Relaxed structures from a DFT study of C on Si's site near the interface of SiO2 on the polar faces of 4H-SiC

They can include metastable forms and reference structures, such as a clean host or a free molecule. Learned potentials proposed many of the starting structures, and made any amorphous part.

A periodic cell (C183H16O126Si239, charge -1, net moment 1 μB), relaxed in HSE06:
564
Lattice="10.6704 11.089 0 -11.524 11.089 0 -0.8096 0.6209 25.9901" pbc="T T T"
C 4.059 4.633 0.514
C 3.641 15.713 0.509
C 3.166 7.626 0.635
C 4.517 12.709 0.638
C 0.968 5.299 0.732
C -4.94 6.861 0.723
C 6.154 6.861 0.712
C -7.921 7.622 0.655
C -2.824 9.031 0.719
C 8.272 9.034 0.704
C -3.558 12.136 0.747
C 7.534 12.137 0.739
C -6.586 12.721 0.658
C 0.546 16.387 0.735
C 1.886 2.379 0.77
C -1.088 3.051 0.798
C -1.914 6.066 0.818
C 0.18 8.289 0.817
C -5.791 9.815 0.798
C 5.307 9.813 0.783
C -8.777 10.559 0.772
C 2.317 10.561 0.769
C -0.673 11.201 0.784
C 10.425 11.203 0.778
C 1.461 13.469 0.773
C -1.508 14.141 0.808
C -4.491 14.978 0.79
C 6.605 14.978 0.796
C -2.338 17.157 0.814
C -0.242 19.378 0.817
Si 2.749 5.852 1.176
Si -7.897 13.985 1.24
Si 3.207 13.976 1.232
Si 2.33 16.934 1.18
Si 4.875 8.085 1.335
Si 1.893 8.819 1.35
Si -4.063 10.327 1.286
Si 7.033 10.327 1.274
Si -5.789 16.218 1.301
Si 5.309 16.216 1.309
Si 0.603 3.577 1.393
Si -2.362 4.319 1.404
Si -0.228 6.583 1.447
Si -3.243 7.321 1.364
Si -6.218 8.085 1.353
Si -1.117 9.5 1.391
Si -7.063 11.043 1.373
Si 4.036 11.04 1.363
Si -10.065 11.749 1.391
Si 1.033 11.75 1.393
Si -4.926 13.264 1.363
Si 6.167 13.262 1.36
Si 0.182 14.668 1.4
Si -2.786 15.41 1.401
Si -0.651 17.673 1.446
Si -3.671 18.413 1.35
Si 1.47 19.906 1.358
Si -1.545 20.589 1.382
Si -1.89 12.455 1.513
Si 9.204 12.454 1.505
C 2.744 5.841 3.127
C 2.322 16.928 3.133
C -3.226 7.318 3.245
C -6.222 8.072 3.233
C 4.872 8.072 3.217
C 1.899 8.805 3.236
C -4.067 10.312 3.203
C 7.03 10.313 3.192
C 4.031 11.035 3.242
C -4.933 13.239 3.246
C 6.162 13.24 3.244
C -7.909 13.985 3.167
C 3.192 13.984 3.164
C -5.801 16.199 3.199
C 5.296 16.2 3.208
C -3.652 18.408 3.233
C 1.475 19.893 3.244
C 0.613 3.606 3.27
C -2.367 4.356 3.274
C -0.227 6.57 3.298
C -1.103 9.521 3.271
C -7.067 11.035 3.251
C -10.06 11.755 3.269
C 1.037 11.757 3.27
C -1.926 12.477 3.346
C 9.17 12.476 3.339
C 0.19 14.697 3.276
C -2.792 15.446 3.271
C -0.651 17.66 3.297
C -1.529 20.61 3.263
Si 2.335 4.124 3.824
Si 4.441 6.34 3.821
Si -4.51 8.571 3.847
Si 6.586 8.572 3.831
Si -6.221 14.474 3.845
Si 4.877 14.474 3.85
Si 1.912 15.212 3.828
Si 4.016 17.429 3.834
Si 0.204 1.893 3.927
Si -0.658 4.842 3.899
Si -3.665 5.594 3.864
Si 1.491 7.071 3.854
Si -1.521 7.803 3.897
Si -7.496 9.306 3.876
Si 3.6 9.307 3.863
Si 0.613 10.026 3.886
Si 8.72 10.75 3.901
Si -2.377 10.751 3.909
Si -5.359 11.517 3.87
Si 5.738 11.517 3.862
Si -8.345 12.266 3.863
Si 2.754 12.267 3.858
Si -0.221 12.985 3.931
Si -3.231 13.723 3.898
Si 7.865 13.721 3.896
Si -1.083 15.933 3.9
Si -4.092 16.684 3.854
Si 1.067 18.159 3.859
Si -1.947 18.893 3.89
Si 0.186 21.114 3.887
C 2.333 4.123 5.733
C 4.442 6.342 5.721
C 1.484 7.073 5.746
C -4.516 8.565 5.744
C 6.58 8.566 5.727
C -6.222 14.466 5.742
C 4.876 14.469 5.748
C 1.908 15.215 5.739
C -4.092 16.685 5.742
C 4.016 17.432 5.737
C 0.191 1.895 5.8
C -0.663 4.848 5.775
C -3.665 5.595 5.753
C -1.521 7.807 5.777
C -7.5 9.303 5.768
C 3.596 9.306 5.753
C 0.611 10.032 5.777
C -2.383 10.756 5.787
C 8.716 10.754 5.779
C -5.364 11.504 5.759
C 5.733 11.506 5.751
C -8.35 12.259 5.764
C 2.747 12.264 5.758
C -0.235 12.989 5.803
C -3.237 13.722 5.775
C 7.861 13.719 5.775
C -1.09 15.94 5.776
C 1.058 18.162 5.754
C -1.947 18.897 5.77
C 0.186 21.117 5.779
Si 0.63 3.626 6.386
Si -2.378 4.359 6.379
Si 2.752 5.842 6.378
Si -0.224 6.577 6.375
Si -3.242 7.326 6.369
Si -6.223 8.066 6.379
Si 4.873 8.067 6.358
Si 1.897 8.799 6.386
Si -1.096 9.532 6.404
Si -4.092 10.277 6.403
Si 7.005 10.277 6.389
Si -7.071 11.025 6.396
Si 4.026 11.028 6.384
Si -10.053 11.755 6.41
Si 1.046 11.76 6.406
Si -1.955 12.487 6.392
Si 9.142 12.481 6.391
Si -4.949 13.225 6.379
Si 6.149 13.225 6.38
Si -7.922 13.979 6.387
Si 3.176 13.982 6.391
Si 0.204 14.721 6.389
Si -2.806 15.453 6.375
Si -5.806 16.198 6.352
Si 5.292 16.199 6.367
Si 2.325 16.932 6.393
Si -0.652 17.669 6.377
Si -3.669 18.418 6.354
Si 1.47 19.886 6.398
Si -1.522 20.62 6.401
C -0.223 6.581 8.248
C -3.247 7.332 8.242
C 4.871 8.066 8.244
C -2.806 15.452 8.25
C -5.813 16.197 8.228
C 5.285 16.201 8.248
C -3.676 18.426 8.223
C 0.631 3.626 8.262
C -2.377 4.355 8.254
C 2.745 5.839 8.27
C -6.224 8.064 8.272
C 1.893 8.8 8.271
C -1.097 9.538 8.284
C -4.095 10.28 8.291
C 7.001 10.281 8.273
C -7.076 11.02 8.29
C 4.019 11.026 8.274
C -10.059 11.757 8.299
C 1.039 11.765 8.292
C -1.959 12.485 8.261
C 9.137 12.476 8.261
C -4.956 13.214 8.258
C 6.142 13.214 8.26
C -7.925 13.972 8.283
C 3.172 13.978 8.287
C 0.203 14.724 8.267
C 2.315 16.933 8.29
C -0.654 17.676 8.253
C 1.465 19.886 8.288
C -1.524 20.625 8.281
Si -1.945 6.113 8.829
Si -4.545 14.948 8.829
Si 6.551 14.945 8.838
Si -2.379 17.212 8.826
Si -1.07 3.1 8.858
Si 1.042 5.344 8.914
Si -4.945 6.831 8.894
Si 3.174 7.565 8.9
Si 0.187 8.302 8.901
Si -2.811 9.046 8.907
Si -5.801 9.784 8.928
Si 5.293 9.787 8.9
Si -8.779 10.522 8.924
Si 2.319 10.526 8.91
Si -0.677 11.27 8.911
Si -3.662 12.008 8.918
Si 7.433 12.002 8.919
Si -6.655 12.74 8.94
Si 4.441 12.743 8.938
Si -9.628 13.488 8.929
Si 1.468 13.496 8.931
Si -1.5 14.202 8.858
Si -7.505 15.696 8.909
Si 3.59 15.7 8.925
Si 0.605 16.443 8.929
Si -5.376 17.919 8.861
Si 2.747 18.656 8.927
Si -0.246 19.393 8.915
Si -3.24 20.138 8.892
Si -1.106 22.352 8.919
C -1.062 3.08 10.718
C -1.946 6.116 10.675
C -1.495 14.195 10.719
C -4.557 14.936 10.674
C 6.54 14.933 10.685
C -2.393 17.226 10.673
C -5.384 17.914 10.738
C 1.041 5.338 10.821
C -4.945 6.829 10.788
C -7.923 7.571 10.831
C 3.174 7.566 10.793
C 0.183 8.296 10.787
C -2.813 9.044 10.798
C -5.801 9.783 10.829
C 5.287 9.787 10.789
C -8.785 10.523 10.811
C 2.312 10.529 10.793
C -0.684 11.281 10.799
C -3.659 12.013 10.824
C 7.431 11.999 10.829
C -9.633 13.494 10.832
C 1.459 13.509 10.834
C -7.504 15.695 10.81
C 3.588 15.704 10.829
C 0.591 16.447 10.844
C -0.257 19.39 10.807
C -3.245 20.139 10.775
C -1.115 22.356 10.811
C -6.66 12.737 10.864
C 4.434 12.743 10.859
Si -2.38 4.348 11.095
Si -2.817 15.46 11.095
Si -5.343 5.09 11.39
Si 2.757 5.849 11.449
Si -0.267 6.56 11.398
Si -3.227 7.297 11.39
Si 4.891 8.06 11.41
Si 1.891 8.799 11.406
Si -1.092 9.545 11.394
Si -4.089 10.28 11.44
Si 6.991 10.254 11.428
Si -10.072 11.76 11.415
Si 1.03 11.77 11.406
Si 6.162 13.244 11.448
Si -4.934 13.255 11.444
Si -5.772 16.183 11.363
Si -0.732 17.669 11.428
Si -3.693 18.411 11.364
Si 1.448 19.889 11.433
Si -1.541 20.629 11.421
Si -1.538 1.408 11.474
Si 0.587 3.617 11.463
Si -6.211 8.059 11.471
Si -7.09 10.997 11.485
Si 4.009 10.999 11.464
Si -1.954 12.524 11.458
Si -7.939 13.99 11.496
Si 3.155 13.994 11.503
Si 0.152 14.721 11.475
Si 2.31 16.939 11.47
C -2.374 4.325 12.817
C -2.829 15.486 12.818
C -5.73 16.167 13.231
C -5.298 5.068 13.264
C -0.288 6.531 13.295
C -3.206 7.265 13.282
C 5.072 8.1 13.326
C 1.909 8.793 13.274
C -1.078 9.561 13.259
C 6.939 10.069 13.329
C -4.086 10.282 13.325
C -10.072 11.759 13.269
C 1.036 11.773 13.259
C -0.822 17.666 13.339
C -3.828 18.519 13.264
C 1.423 19.887 13.306
C -1.548 20.641 13.302
C 0.547 3.618 13.414
C 2.805 5.887 13.352
C -6.192 8.05 13.411
C 6.572 8.526 13.446
C -7.092 10.978 13.407
C 4.008 10.982 13.379
C -1.962 12.564 13.431
C 6.185 13.227 13.366
C -4.921 13.273 13.365
C 0.104 14.732 13.428
C 2.314 16.96 13.374
C 9.1 12.49 13.455
C -7.957 14.009 13.453
C 3.136 14.012 13.459
Si -0.919 4.788 13.844
Si -3.475 5.428 13.79
Si -1.506 7.814 13.839
Si -3.956 16.594 13.785
Si -2.764 2.863 13.877
Si -6.564 6.291 13.93
Si 4.611 6.345 13.897
Si 1.429 7.082 13.891
Si -10.514 10.042 13.899
Si 0.635 10.042 13.874
Si -2.374 10.785 13.921
Si -3.206 14.008 13.87
Si -6.192 14.511 13.942
Si -1.381 15.912 13.863
Si 0.925 18.176 13.916
Si -2.1 18.952 13.904
Si 0.188 1.852 13.998
Si 2.248 4.208 14.037
Si -4.442 8.526 13.96
Si -7.561 9.21 14.042
Si 3.623 9.212 13.998
Si 8.643 10.685 13.99
Si -5.364 11.526 13.962
Si 5.727 11.453 13.965
Si -8.384 12.235 13.961
Si 2.726 12.233 13.952
Si -0.216 12.966 14.003
Si 4.911 14.479 13.953
Si 1.795 15.291 14.054
C -2.397 4.402 15.13
C -2.864 15.528 15.132
H 1.262 7.158 15.337
H 0.788 18.243 15.368
O 4.859 6.178 15.515
O -1.563 7.946 15.466
O -10.446 10.211 15.541
O 0.679 10.202 15.514
O -2.364 10.521 15.548
O -2.311 19.018 15.51
O -6.301 6.152 15.554
O -4.105 8.569 15.588
O 3.378 8.931 15.596
O 8.61 10.462 15.614
O -5.451 11.561 15.578
O 5.628 11.602 15.566
O -8.586 12.113 15.589
O 2.529 12.109 15.577
O -5.998 14.727 15.563
O 5.081 14.714 15.574
O 0.416 1.649 15.654
O 2.01 4.482 15.652
O -7.778 8.932 15.659
O 0.005 12.728 15.656
O 1.56 15.575 15.672
Si -2.606 9.012 16.115
H -2.416 4.445 16.214
Si -10.006 11.629 16.226
Si 1.118 11.612 16.217
H -2.889 15.563 16.217
Si -3.127 20.122 16.419
Si -6.292 16.024 16.492
Si 4.762 15.986 16.519
O 6.869 8.692 16.702
H -0.693 1.772 17.043
O 2.511 6.754 17.032
Si 2.45 5.151 17.074
Si -8.017 8.247 17.128
Si 3.195 8.237 17.078
Si -5.282 11.862 17.142
Si 5.835 11.987 17.116
H -1.096 12.81 17.102
Si 1.978 16.22 17.109
O 2.024 17.838 17.102
O -4.04 12.871 17.329
O 7.058 13.047 17.256
O -7.597 15.669 17.373
O 3.458 15.659 17.409
O -4.816 5.248 17.65
O -5.193 16.356 17.618
O 4.651 8.157 17.698
O -2.324 8.969 17.677
O -6.604 12.585 17.746
O 4.495 12.734 17.672
O -6.557 8.207 17.808
O -5.018 10.42 17.845
O -9.863 11.498 17.822
O 1.263 11.463 17.81
O -2.336 20.071 17.839
O -1.06 1.574 17.913
O 6.173 10.671 17.926
O 2.141 9.07 17.986
O -1.483 12.589 17.958
O -9.008 9.103 18.078
Si 5.941 9.045 18.232
O 1.564 4.619 18.319
O 1.097 15.661 18.343
Si -2.877 13.241 18.39
Si 8.216 13.306 18.351
O -2.299 3.834 18.506
O -2.731 14.856 18.504
Si -5.494 9.086 18.634
O -2.102 6.514 18.72
O -2.418 17.547 18.71
Si -2.674 8.016 18.927
Si -9.584 10.342 18.95
Si 1.587 10.275 18.908
O -4.286 8.089 19.024
Si -2.908 19.082 18.995
Si -6.926 13.348 19.145
Si 4.168 13.322 19.145
O -4.499 19.235 19.119
Si -5.58 16.168 19.219
Si -5.198 5.055 19.257
O -8.491 13.718 19.286
O 2.597 13.683 19.314
O -6.013 14.623 19.417
Si -2.36 5.107 19.492
O 5.041 14.618 19.504
Si -2.748 16.163 19.47
Si 1.928 3.741 19.642
H -6.223 5.996 19.702
O 5.066 9.507 19.685
O 0.182 9.994 19.67
O 7.795 12.607 19.75
Si 1.49 14.784 19.667
H -6.611 17.093 19.678
O -0.276 21.162 19.748
O -3.322 12.56 19.791
O -6.168 9.585 19.999
O -3.843 5.259 20.119
O 2.671 10.578 20.073
O -8.511 10.701 20.129
O -4.23 16.327 20.093
O 0.565 3.044 20.166
O -2.007 8.638 20.241
O 4.633 12.201 20.186
O 0.141 14.074 20.214
O -6.496 12.291 20.283
O -2.25 19.55 20.392
Si 4.283 10.634 20.451
O -1.292 4.869 20.675
Si -6.977 10.803 20.658
O -1.695 15.922 20.666
Si -0.934 9.705 20.796
O 2.469 4.681 20.877
O 2.024 15.758 20.879
Si -1.348 20.777 20.888
Si 8.28 12.257 21.243
Si -0.479 3.603 21.281
O -1.778 10.997 21.287
O 9.245 10.951 21.292
Si -2.804 12.252 21.282
Si -0.902 14.674 21.309
O -1.489 2.44 21.721
O 1.062 6.7 21.769
O -1.947 13.544 21.761
O 0.656 17.795 21.795
O 4.695 10.559 22.045
O -0.224 9.017 22.081
Si 1.677 5.254 22.173
O -6.546 10.712 22.218
O -4.122 12.01 22.22
O 6.967 12.063 22.188
Si 1.251 16.334 22.183
O -0.564 20.169 22.181
O 0.45 4.212 22.485
O 0.02 15.301 22.508
Si 0.205 7.638 22.767
Si -0.198 18.733 22.8
Si 5.65 11.481 22.968
Si -5.438 11.545 23.069
O -1.116 6.796 23.228
O -1.53 17.894 23.235
O 2.545 5.511 23.516
O 2.146 16.553 23.515
O 4.731 12.562 23.741
O -6.263 12.683 23.842
O -2.27 4.467 24.126
O 1.15 7.925 24.057
O -2.686 15.554 24.131
O 0.745 18.952 24.105
O -7.413 14.789 24.244
O 3.774 14.773 24.248
O -1.362 2.032 24.341
O -6 5.996 24.333
O -7.151 8.189 24.301
O 3.937 8.188 24.289
O -4.416 8.254 24.312
O -4.926 10.661 24.311
O 6.19 10.662 24.254
O -6.443 17.083 24.332
O -4.844 19.336 24.309
O -8.733 10.097 24.352
O 2.391 10.129 24.351
O -2.383 10.381 24.365
O 0 11.248 24.355
O -11.092 11.282 24.354
O -8.865 12.651 24.377
O 2.186 12.694 24.389
O -1.756 13.126 24.351
O -2.794 21.459 24.364
Si -1.505 5.879 24.49
Si -1.922 16.969 24.49
Si 3.289 16.239 24.616
Si -7.841 16.266 24.618
Si 3.676 13.26 24.722
Si -5.771 7.517 24.847
Si 5.32 7.518 24.834
Si -8.646 8.552 24.8
Si 2.443 8.572 24.775
Si 7.316 9.683 24.833
Si -7.424 13.291 24.759
Si -3.78 9.681 24.856
Si -9.592 11.319 24.919
Si 1.501 11.332 24.916
Si -1.462 11.631 24.912
Si 9.632 11.635 24.905
Si -2.318 3.127 25.064
Si -2.719 14.216 25.074
O -0.1 5.664 25.313
O -0.524 16.737 25.32
O -2.541 6.764 25.377
O -4.067 13.234 25.364
O 6.988 13.254 25.353
O -2.958 17.856 25.374
H 0.992 3.007 25.666
H -0.653 8.865 25.713
H -6.63 10.443 25.695
H 4.472 10.449 25.679
H 0.563 14.098 25.67
H -5.27 15.585 25.687
H 5.824 15.588 25.693
H -1.07 19.953 25.713
